Relaxed point defects in Ti2GeSi3 (C2221)

Each is one defect in a periodic cell, named by the atoms that it adds and removes. Nearby atoms may have rearranged, and its site needn't be the most stable one. Unless it was free, the lattice is the bulk crystal's, which may come from another functional.

Fe in place of one Ti atom (FeGe8Si24Ti15, net moment 2.1 μB), relaxed in r2SCAN:
48
Lattice="4.8428 8.3346 0 4.8428 -8.3346 0 -4.8428 0 -8.5804" pbc="T T T"
Si -1.157 -1.353 -8.572
Ti -3.628 -0.015 -8.569
Si -1.185 1.347 -8.551
Si 3.665 1.369 -8.556
Ti -1.246 4.185 -8.569
Si 1.25 5.543 -8.555
Si 1.208 -2.806 -8.516
Ge 2.434 -0.695 -6.459
Si 2.404 4.875 -6.457
Ti 2.421 -6.242 -6.434
Ge 0 -4.888 -6.435
Si 2.439 -3.46 -6.414
Fe 0 -2.078 -6.435
Ti 4.843 -2.076 -6.435
Ge -2.434 -0.695 -6.412
Si 4.843 0.729 -6.435
Si 0 0.755 -6.435
Ti 2.422 2.093 -6.436
Ge 0 3.453 -6.435
Si 3.635 5.529 -4.355
Si 3.604 -5.538 -4.26
Ti 1.22 -4.18 -4.283
Si 3.593 -2.792 -4.316
Si 1.157 -1.353 -4.299
Si 6.029 -1.376 -4.26
Ti -1.19 0.01 -4.284
Ti 3.628 -0.015 -4.302
Si 1.185 1.347 -4.319
Si 6.02 1.369 -4.314
Si 3.607 2.819 -4.265
Ti 1.246 4.185 -4.302
Si 2.421 -4.885 -2.145
Ge 4.85 -3.453 -2.146
Ti 2.421 -2.097 -2.145
Si 0.009 -0.735 -2.148
Si 4.834 -0.735 -2.143
Ge 2.421 0.711 -2.145
Ge 7.264 0.7 -2.145
Ti 0.002 2.074 -2.146
Ti 4.841 2.074 -2.144
Si 2.421 3.438 -2.145
Ge 4.836 4.882 -2.145
Ti 2.421 6.245 -2.145
Si 6.079 -5.516 -0.025
Ti 3.623 -4.18 -0.007
Si 8.5 -1.376 -0.031
Ti 6.033 0.01 -0.006
Si 6.082 2.796 -0.03

Fe in place of one Ge atom (FeGe7Si24Ti16, net moment 2.9 μB), relaxed in r2SCAN:
48
Lattice="4.8428 8.3346 0 4.8428 -8.3346 0 -4.8428 0 -8.5804" pbc="T T T"
Si 1.169 -5.509 -8.57
Ti -3.652 -0.012 -8.575
Ti 1.198 -0.005 -8.578
Si -1.197 1.38 -8.551
Ti -1.229 4.17 -8.574
Si 1.213 -2.83 -8.55
Si 3.684 1.415 -8.545
Si 1.269 5.522 -8.525
Si 2.305 -3.527 -6.451
Ti 2.422 -6.235 -6.44
Fe 0 -4.808 -6.435
Ti 0 -2.05 -6.435
Ti 4.843 -2.079 -6.435
Ge -2.442 -0.708 -6.429
Ge 2.442 -0.708 -6.442
Si 0 0.732 -6.435
Si 4.843 0.888 -6.435
Ti 2.421 2.1 -6.43
Ge 0 3.474 -6.435
Si 2.538 4.808 -6.419
Si 3.604 -5.534 -4.266
Si 3.574 -2.813 -4.346
Si 1.192 -1.368 -4.264
Si 6.019 -1.382 -4.266
Ti -1.198 -0.005 -4.293
Ti 3.652 -0.012 -4.296
Si 1.197 1.38 -4.32
Si 6.001 1.415 -4.325
Si 3.674 2.825 -4.301
Ti 1.229 4.17 -4.297
Si 3.629 5.505 -4.321
Ti 1.227 -4.172 -4.243
Ge 4.845 -3.467 -2.172
Ti 0.001 2.063 -2.161
Si 2.421 -4.918 -2.145
Ti 2.421 -2.103 -2.145
Si -0.003 -0.729 -2.142
Si 4.845 -0.729 -2.149
Ge 2.421 0.7 -2.145
Ge 7.264 0.7 -2.145
Ti 4.841 2.063 -2.129
Si 2.421 3.408 -2.145
Ge 4.84 4.868 -2.118
Ti 2.421 6.236 -2.145
Ti 3.616 -4.172 -0.048
Si 3.651 -1.368 -0.026
Si 8.509 -1.382 -0.025
Si 6.081 2.8 -0.024

Fe in place of one Si atom (FeGe8Si23Ti16, net moment 2.8 μB), relaxed in r2SCAN:
48
Lattice="4.8428 8.3346 0 4.8428 -8.3346 0 -4.8428 0 -8.5804" pbc="T T T"
Ti -1.217 -4.154 -8.578
Ti 1.199 -0.006 -8.574
Ti -1.226 4.17 -8.577
Si 1.252 5.535 -8.554
Si 1.234 -2.792 -8.549
Si -1.179 1.365 -8.549
Si 3.711 1.363 -8.549
Ge 0 -4.994 -6.435
Si 2.405 -3.441 -6.437
Ti 0 -2.066 -6.435
Ge -2.509 -0.649 -6.428
Ge 2.509 -0.649 -6.443
Fe 4.843 0.634 -6.435
Si 0 0.713 -6.435
Ti -2.412 2.091 -6.427
Ti 2.412 2.091 -6.444
Ge 0 3.448 -6.435
Si 2.438 4.894 -6.434
Ti 0 6.217 -6.435
Si 3.586 -5.548 -4.262
Ti 1.217 -4.154 -4.293
Si 3.591 -2.799 -4.317
Si 1.198 -1.355 -4.279
Si 6.004 -1.342 -4.268
Ti -1.199 -0.006 -4.297
Si 1.179 1.365 -4.322
Si 5.975 1.363 -4.322
Si 3.618 2.767 -4.27
Ti 1.226 4.17 -4.293
Si 3.609 5.543 -4.321
Ti 3.632 0.001 -4.229
Si -0.006 -0.716 -2.169
Ti 0.002 2.087 -2.163
Si 2.421 -4.879 -2.145
Ge 4.847 -3.453 -2.143
Ti 2.421 -2.082 -2.145
Si 4.849 -0.716 -2.122
Ge 2.421 0.733 -2.145
Ge 7.264 0.727 -2.145
Ti 4.841 2.087 -2.127
Si 2.421 3.453 -2.145
Ge 4.838 4.881 -2.147
Ti 2.421 6.248 -2.145
Ti 1.211 0.001 -0.061
Si 6.067 -5.568 -0.021
Si 3.645 -1.355 -0.011
Si 8.525 -1.342 -0.023
Si 6.1 2.787 -0.028
